Relaxed structures: R-3m AgScO2(11-20) on P63mc ZnO(10-10)

2 cells of AgScO2(11-20) on 4 of ZnO(10-10), with [1-10-1] along [1-210]; the film is strained by +0.1% and −2.1% in the plane and +1.0% along its normal. The learned potential PET-MAD placed the film on the substrate, for up to three pairs of terminations. DFT then relaxed up to 6 Å on each side of the interface, with the rest of the substrate held and the rest of the film rigid, and the same atoms of each slab alone.

The interface (24 Ag, 112 O, 24 Sc and 64 Zn atoms), relaxed in r2SCAN+rVV10:
224
Lattice="-6.4641 0 0 -3.232 -10.4037 0 0 0 53.76" pbc="T T F"
O -8.083 -7.187 6.952
O -4.851 -7.187 6.952
O -4.851 -1.985 6.952
O -1.619 -1.985 6.952
Zn -8.087 -5.376 7.275
Zn -4.855 -5.376 7.275
Zn -4.855 -0.174 7.275
Zn -1.623 -0.174 7.275
Zn -6.467 -7.796 7.754
Zn -3.235 -7.796 7.754
Zn -6.467 -2.594 7.754
Zn -3.235 -2.594 7.754
O -6.471 -9.76 7.88
O -3.239 -9.76 7.88
O -6.471 -4.558 7.88
O -3.239 -4.558 7.88
O -6.465 -7.169 9.71
O -3.233 -7.169 9.71
O -6.465 -1.967 9.71
O -3.233 -1.967 9.71
Zn -6.465 -5.21 9.783
Zn -3.233 -5.21 9.783
Zn -6.465 -0.008 9.783
Zn -3.233 -0.008 9.783
Zn -8.081 -7.779 10.627
Zn -4.849 -7.779 10.627
Zn -4.849 -2.577 10.627
Zn -1.617 -2.577 10.627
O -8.081 -9.759 10.659
O -4.849 -9.759 10.659
O -4.849 -4.558 10.659
O -1.617 -4.558 10.659
Zn -8.08 -10.402 12.513
Zn -4.848 -10.402 12.513
O -8.08 -7.175 12.513
O -4.848 -7.175 12.513
Zn -4.848 -5.2 12.513
Zn -1.616 -5.2 12.513
O -4.848 -1.974 12.513
O -1.616 -1.974 12.513
O -6.464 -9.776 13.446
O -3.232 -9.776 13.446
Zn -6.464 -7.801 13.446
Zn -3.232 -7.801 13.446
O -6.464 -4.574 13.446
O -3.232 -4.574 13.446
Zn -6.464 -2.599 13.446
Zn -3.232 -2.599 13.446
Zn -6.464 -10.402 15.312
Zn -3.232 -10.402 15.312
O -6.464 -7.175 15.312
O -3.232 -7.175 15.312
Zn -6.464 -5.2 15.312
Zn -3.232 -5.2 15.312
O -6.464 -1.974 15.312
O -3.232 -1.974 15.312
O -8.08 -9.776 16.245
O -4.848 -9.776 16.245
Zn -8.08 -7.801 16.245
Zn -4.848 -7.801 16.245
O -4.848 -4.574 16.245
O -1.616 -4.574 16.245
Zn -4.848 -2.599 16.245
Zn -1.616 -2.599 16.245
Zn -8.08 -10.402 18.111
Zn -4.848 -10.402 18.111
O -8.08 -7.175 18.111
O -4.848 -7.175 18.111
Zn -4.848 -5.2 18.111
Zn -1.616 -5.2 18.111
O -4.848 -1.974 18.111
O -1.616 -1.974 18.111
O -6.464 -9.776 19.044
O -3.232 -9.776 19.044
Zn -6.464 -7.801 19.044
Zn -3.232 -7.801 19.044
O -6.464 -4.574 19.044
O -3.232 -4.574 19.044
Zn -6.464 -2.599 19.044
Zn -3.232 -2.599 19.044
Zn -6.464 -10.402 20.91
Zn -3.232 -10.402 20.91
O -6.464 -7.175 20.91
O -3.232 -7.175 20.91
Zn -6.464 -5.2 20.91
Zn -3.232 -5.2 20.91
O -6.464 -1.974 20.91
O -3.232 -1.974 20.91
O -8.08 -9.776 21.843
O -4.848 -9.776 21.843
Zn -8.08 -7.801 21.843
Zn -4.848 -7.801 21.843
O -4.848 -4.574 21.843
O -1.616 -4.574 21.843
Zn -4.848 -2.599 21.843
Zn -1.616 -2.599 21.843
Zn -8.031 -10.395 23.706
Zn -4.886 -10.401 23.711
O -8.016 -7.168 23.701
O -4.824 -7.179 23.701
Zn -4.834 -5.206 23.693
Zn -1.632 -5.189 23.72
O -4.875 -1.96 23.698
O -1.675 -1.97 23.709
O -3.227 -9.734 24.538
Zn -6.423 -7.824 24.647
Zn -3.184 -7.762 24.595
O -6.452 -4.607 24.612
O -3.247 -4.544 24.634
Zn -6.499 -2.648 24.556
O -6.461 -9.8 24.748
Zn -3.286 -2.567 24.685
Zn -6.419 -0.026 26.315
O -3.115 -7.122 26.443
O -6.573 -1.966 26.386
O -6.285 -7.241 26.528
Zn -6.369 -5.247 26.478
Zn -3.333 -5.149 26.524
O -3.403 -1.915 26.561
Zn -6.483 -10.343 26.707
O -1.592 -4.57 27.245
Zn -4.631 -7.931 27.347
Zn -1.711 -2.535 27.312
Zn -7.989 -7.705 27.448
O -4.702 -9.914 27.511
O -8.198 -9.682 27.499
O -4.886 -4.531 27.5
Zn -5.068 -2.614 27.459
Sc -3.141 -9.98 29.099
O -7.607 -6.797 29.167
O -5.806 -1.595 29.17
O -3.699 -7.956 29.252
Sc -7.942 -4.775 29.259
O -1.916 -2.736 29.269
Ag -5.631 -7.257 29.671
Ag -3.822 -2.03 29.696
O -8.34 -9.396 30.72
Sc -2.394 -7.378 30.722
Sc -7.06 -2.157 30.722
Ag -6.32 -9.908 30.836
O -2.728 -5.296 30.781
Ag -4.689 -4.716 30.802
O -6.676 -4.232 30.764
O -1.102 -0.139 30.762
Sc -9.544 -9.974 32.356
O -3.552 -7.934 32.413
O -7.522 -6.821 32.353
Sc -7.925 -4.771 32.396
O -1.875 -2.727 32.382
O -5.845 -1.606 32.393
Ag -5.54 -7.38 32.512
Ag -3.858 -2.165 32.523
Ag -6.303 -9.975 34.002
O -8.29 -9.425 33.976
Sc -8.728 -7.38 33.974
O -2.7 -5.324 33.993
Ag -4.686 -4.774 34.005
O -6.671 -4.225 33.986
Sc -7.108 -2.166 33.974
O -1.084 -0.122 33.986
Sc -9.529 -9.976 35.59
O -3.498 -7.913 35.591
Ag -5.49 -7.373 35.59
O -7.486 -6.838 35.59
Sc -7.913 -4.774 35.59
O -1.881 -2.712 35.591
Ag -3.874 -2.171 35.59
O -5.87 -1.636 35.59
Ag -6.298 -9.973 37.206
O -8.294 -9.439 37.205
Sc -8.721 -7.375 37.205
O -2.689 -5.312 37.206
Ag -4.682 -4.772 37.206
O -6.678 -4.237 37.205
Sc -7.105 -2.173 37.205
O -1.073 -0.111 37.206
Sc -9.529 -9.976 38.82
O -3.498 -7.913 38.821
Ag -5.49 -7.373 38.821
O -7.486 -6.838 38.82
Sc -7.913 -4.774 38.82
O -1.881 -2.712 38.821
Ag -3.874 -2.171 38.821
O -5.87 -1.636 38.82
Ag -6.298 -9.973 40.436
O -8.294 -9.439 40.435
Sc -8.721 -7.375 40.435
O -2.689 -5.312 40.436
Ag -4.682 -4.772 40.436
O -6.678 -4.237 40.435
Sc -7.105 -2.173 40.435
O -1.073 -0.111 40.436
Sc -9.529 -9.976 42.05
O -3.498 -7.913 42.051
Ag -5.49 -7.373 42.051
O -7.486 -6.838 42.05
Sc -7.913 -4.774 42.05
O -1.881 -2.712 42.051
Ag -3.874 -2.171 42.051
O -5.87 -1.636 42.05
Ag -6.299 -9.977 43.617
O -8.297 -9.42 43.65
Sc -8.722 -7.376 43.614
Ag -4.683 -4.775 43.617
O -6.681 -4.218 43.65
Sc -7.106 -2.174 43.614
O -2.686 -5.331 43.651
O -1.07 -0.129 43.651
Ag -5.49 -7.375 45.157
Ag -3.874 -2.173 45.157
O -3.507 -7.931 45.255
O -7.474 -6.823 45.253
O -1.891 -2.729 45.255
O -5.858 -1.621 45.253
Sc -9.53 -9.977 45.368
Sc -7.914 -4.776 45.368
Ag -6.297 -9.974 46.684
Sc -8.72 -7.378 46.696
Ag -4.681 -4.772 46.684
Sc -7.104 -2.176 46.696
O -8.23 -9.298 46.817
O -2.753 -5.459 46.816
O -6.614 -4.096 46.817
O -1.137 -0.257 46.816

The strained slab of R-3m AgScO2(11-20) alone (24 Ag, 48 O and 24 Sc atoms), relaxed in r2SCAN+rVV10:
96
Lattice="-6.4641 0 0 -3.232 -10.4037 0 0 0 30.72" pbc="T T F"
O -3.567 -8.059 6.561
O -7.42 -6.689 6.56
O -1.951 -2.857 6.561
O -5.804 -1.487 6.56
Sc -9.532 -9.974 6.685
Ag -5.493 -7.373 6.684
Sc -7.916 -4.772 6.685
Ag -3.877 -2.171 6.684
Sc -8.726 -7.373 8.002
Sc -7.11 -2.171 8.002
O -8.282 -9.421 8.127
O -2.704 -5.325 8.127
O -6.666 -4.219 8.127
O -1.088 -0.123 8.127
Ag -6.301 -9.974 8.223
Ag -4.685 -4.772 8.223
O -3.503 -7.931 9.715
Ag -5.493 -7.373 9.745
O -7.484 -6.815 9.715
O -1.887 -2.729 9.715
Ag -3.877 -2.171 9.745
O -5.868 -1.613 9.715
Sc -9.533 -9.974 9.765
Sc -7.917 -4.772 9.765
O -8.285 -9.423 11.335
Sc -8.725 -7.373 11.307
O -2.699 -5.323 11.336
O -6.669 -4.221 11.335
Sc -7.109 -2.171 11.307
O -1.083 -0.121 11.336
Ag -6.3 -9.974 11.356
Ag -4.684 -4.772 11.356
Sc -9.53 -9.974 12.936
O -3.498 -7.911 12.937
Ag -5.491 -7.37 12.936
O -7.487 -6.836 12.936
Sc -7.914 -4.772 12.936
O -1.882 -2.709 12.937
Ag -3.875 -2.168 12.936
O -5.871 -1.634 12.936
Ag -6.299 -9.971 14.551
O -8.295 -9.437 14.551
Sc -8.722 -7.373 14.551
O -2.69 -5.31 14.552
Ag -4.683 -4.769 14.551
O -6.679 -4.235 14.551
Sc -7.106 -2.171 14.551
O -1.074 -0.108 14.552
Sc -9.53 -9.974 16.166
O -3.498 -7.911 16.167
Ag -5.491 -7.37 16.166
O -7.487 -6.836 16.166
Sc -7.914 -4.772 16.166
O -1.882 -2.709 16.167
Ag -3.875 -2.168 16.166
O -5.871 -1.634 16.166
Ag -6.299 -9.971 17.782
O -8.295 -9.437 17.781
Sc -8.722 -7.373 17.781
O -2.69 -5.31 17.782
Ag -4.683 -4.769 17.782
O -6.679 -4.235 17.781
Sc -7.106 -2.171 17.781
O -1.074 -0.108 17.782
Sc -9.53 -9.974 19.396
O -3.498 -7.911 19.397
Ag -5.491 -7.37 19.397
O -7.487 -6.836 19.396
Sc -7.914 -4.772 19.396
O -1.882 -2.709 19.397
Ag -3.875 -2.168 19.397
O -5.871 -1.634 19.396
Ag -6.3 -9.975 20.963
O -8.298 -9.418 20.995
Sc -8.723 -7.374 20.959
O -2.686 -5.329 20.997
Ag -4.683 -4.773 20.963
O -6.682 -4.216 20.995
Sc -7.107 -2.172 20.959
O -1.07 -0.127 20.997
Ag -5.491 -7.373 22.503
Ag -3.875 -2.171 22.503
O -3.508 -7.928 22.6
O -7.475 -6.82 22.599
O -1.892 -2.727 22.6
O -5.859 -1.619 22.599
Sc -9.531 -9.975 22.714
Sc -7.915 -4.773 22.714
Ag -6.298 -9.972 24.03
Sc -8.721 -7.376 24.042
Ag -4.682 -4.77 24.03
Sc -7.105 -2.174 24.042
O -8.231 -9.296 24.163
O -2.754 -5.457 24.162
O -6.615 -4.094 24.163
O -1.138 -0.255 24.162
